Relaxed structures from a DFT study of Ti(HCl)(NH) adsorbed on N/Ti-terminated TiN(100)

They can include metastable forms and reference structures, such as a clean host or a free molecule. Learned potentials proposed many of the starting structures, and made any amorphous part.

A slab (ClH2N49Ti49), relaxed in rev-vdW-DF2 with the first 48 atoms held:
101
Lattice="10.7848 0 0 -4.148 9.9552 0 0 0 25" pbc="T T F"
N 0.01 0 6
Ti 2.084 0.415 6
N 4.158 0.83 6
Ti 6.232 1.244 6
N 8.306 1.659 6
Ti -0.405 2.074 6
N 1.669 2.489 6
Ti 3.743 2.904 6
N 5.817 3.318 6
Ti 7.891 3.733 6
N -0.82 4.148 6
Ti 1.254 4.563 6
N 3.328 4.978 6
Ti 5.402 5.392 6
N 7.476 5.807 6
Ti -1.234 6.222 6
N 0.84 6.637 6
Ti 2.914 7.052 6
N 4.988 7.466 6
Ti 7.062 7.881 6
N -1.649 8.296 6
Ti 0.425 8.711 6
N 2.499 9.126 6
Ti 4.573 9.54 6
Ti 0.01 0 8.115
N 2.084 0.415 8.115
Ti 4.158 0.83 8.115
N 6.232 1.244 8.115
Ti 8.306 1.659 8.115
N -0.405 2.074 8.115
Ti 1.669 2.489 8.115
N 3.743 2.904 8.115
Ti 5.817 3.318 8.115
N 7.891 3.733 8.115
Ti -0.82 4.148 8.115
N 1.254 4.563 8.115
Ti 3.328 4.978 8.115
N 5.402 5.392 8.115
Ti 7.476 5.807 8.115
N -1.234 6.222 8.115
Ti 0.84 6.637 8.115
N 2.914 7.052 8.115
Ti 4.988 7.466 8.115
N 7.062 7.881 8.115
Ti -1.649 8.296 8.115
N 0.425 8.711 8.115
Ti 2.499 9.126 8.115
N 4.573 9.54 8.115
Ti 2.087 0.425 10.225
Ti 6.221 1.262 10.223
N 8.305 1.657 10.239
Ti -0.399 2.072 10.22
Ti 7.88 3.726 10.217
N -0.818 4.149 10.241
Ti 1.282 4.553 10.221
Ti 5.381 5.371 10.217
N 7.475 5.806 10.24
Ti -1.227 6.225 10.211
N 0.842 6.632 10.24
Ti 2.917 7.014 10.228
N 4.988 7.464 10.241
Ti 7.065 7.883 10.212
N -1.649 8.296 10.238
Ti 0.423 8.714 10.212
N 2.501 9.119 10.242
Ti 4.572 9.545 10.21
N -4.14 9.953 10.24
N 4.158 0.838 10.252
N 1.668 2.489 10.254
Ti 3.739 2.922 10.334
N 5.814 3.317 10.255
N 3.328 4.979 10.265
Ti 8.312 1.644 12.232
Ti -0.836 4.159 12.227
Ti 7.486 5.826 12.226
Ti 0.825 6.637 12.229
Ti 5.001 7.467 12.228
Ti -1.659 8.29 12.231
Ti 2.514 9.119 12.228
Ti 6.643 9.936 12.233
Ti 4.178 0.751 12.267
Ti 1.581 2.465 12.3
Ti 5.901 3.332 12.296
N 1.217 4.57 12.33
N 5.432 5.413 12.331
N 2.07 0.395 12.377
N 6.251 1.229 12.374
N -0.417 2.069 12.393
N 3.743 2.887 12.411
N 7.899 3.735 12.392
N -1.234 6.221 12.38
N 2.912 7.068 12.387
N 7.062 7.878 12.384
N 0.426 8.702 12.391
N 4.574 9.536 12.38
Ti 3.314 5.038 12.46
Ti 3.699 2.948 14.328
N 3.377 4.74 14.481
H 3.233 5.51 15.138
Cl 4.127 0.882 15.632
H 3.969 1.161 16.981

A slab (ClH2N49Ti49), relaxed in rev-vdW-DF2 with the first 48 atoms held:
101
Lattice="10.7848 0 0 -4.148 9.9552 0 0 0 25" pbc="T T F"
N 0.01 0 6
Ti 2.084 0.415 6
N 4.158 0.83 6
Ti 6.232 1.244 6
N 8.306 1.659 6
Ti -0.405 2.074 6
N 1.669 2.489 6
Ti 3.743 2.904 6
N 5.817 3.318 6
Ti 7.891 3.733 6
N -0.82 4.148 6
Ti 1.254 4.563 6
N 3.328 4.978 6
Ti 5.402 5.392 6
N 7.476 5.807 6
Ti -1.234 6.222 6
N 0.84 6.637 6
Ti 2.914 7.052 6
N 4.988 7.466 6
Ti 7.062 7.881 6
N -1.649 8.296 6
Ti 0.425 8.711 6
N 2.499 9.126 6
Ti 4.573 9.54 6
Ti 0.01 0 8.115
N 2.084 0.415 8.115
Ti 4.158 0.83 8.115
N 6.232 1.244 8.115
Ti 8.306 1.659 8.115
N -0.405 2.074 8.115
Ti 1.669 2.489 8.115
N 3.743 2.904 8.115
Ti 5.817 3.318 8.115
N 7.891 3.733 8.115
Ti -0.82 4.148 8.115
N 1.254 4.563 8.115
Ti 3.328 4.978 8.115
N 5.402 5.392 8.115
Ti 7.476 5.807 8.115
N -1.234 6.222 8.115
Ti 0.84 6.637 8.115
N 2.914 7.052 8.115
Ti 4.988 7.466 8.115
N 7.062 7.881 8.115
Ti -1.649 8.296 8.115
N 0.425 8.711 8.115
Ti 2.499 9.126 8.115
N 4.573 9.54 8.115
Ti 2.076 0.408 10.225
N 4.158 0.829 10.238
Ti 6.232 1.236 10.211
N 8.305 1.657 10.241
Ti -0.401 2.069 10.22
N 1.671 2.491 10.239
Ti 3.743 2.9 10.212
N 5.817 3.32 10.24
Ti 7.893 3.747 10.217
N -0.818 4.149 10.239
Ti 1.25 4.562 10.21
N 3.33 4.978 10.24
Ti 5.414 5.421 10.217
Ti -1.255 6.225 10.223
N 0.847 6.637 10.242
Ti 2.95 7.063 10.228
Ti 0.421 8.712 10.212
N 2.504 9.125 10.24
Ti 4.592 9.518 10.221
N 0.009 0.001 10.255
N 7.476 5.81 10.255
N 4.986 7.467 10.265
Ti 7.042 7.878 10.335
N -1.657 8.293 10.252
Ti 4.16 0.841 12.231
Ti 8.29 1.67 12.227
Ti 1.685 2.5 12.233
Ti 5.804 3.302 12.226
Ti -0.804 4.149 12.232
Ti 3.332 4.965 12.228
Ti 0.852 6.625 12.228
Ti 2.493 9.139 12.229
Ti -0.002 0.091 12.3
N 5.394 5.357 12.331
Ti 7.497 5.724 12.297
Ti -1.569 8.308 12.267
N 4.552 9.572 12.33
N 2.097 0.435 12.377
N 6.234 1.245 12.38
N -0.405 2.087 12.393
N 3.746 2.904 12.384
N 7.892 3.725 12.392
N 1.259 4.564 12.38
N -1.213 6.211 12.374
N 2.898 7.047 12.386
N 7.077 7.888 12.411
N 0.433 8.713 12.391
Ti 4.927 7.457 12.462
Ti 7.009 7.897 14.328
N 5.227 7.511 14.479
H 4.473 7.346 15.15
Cl -1.698 8.287 15.627
H -2.006 8.303 16.979
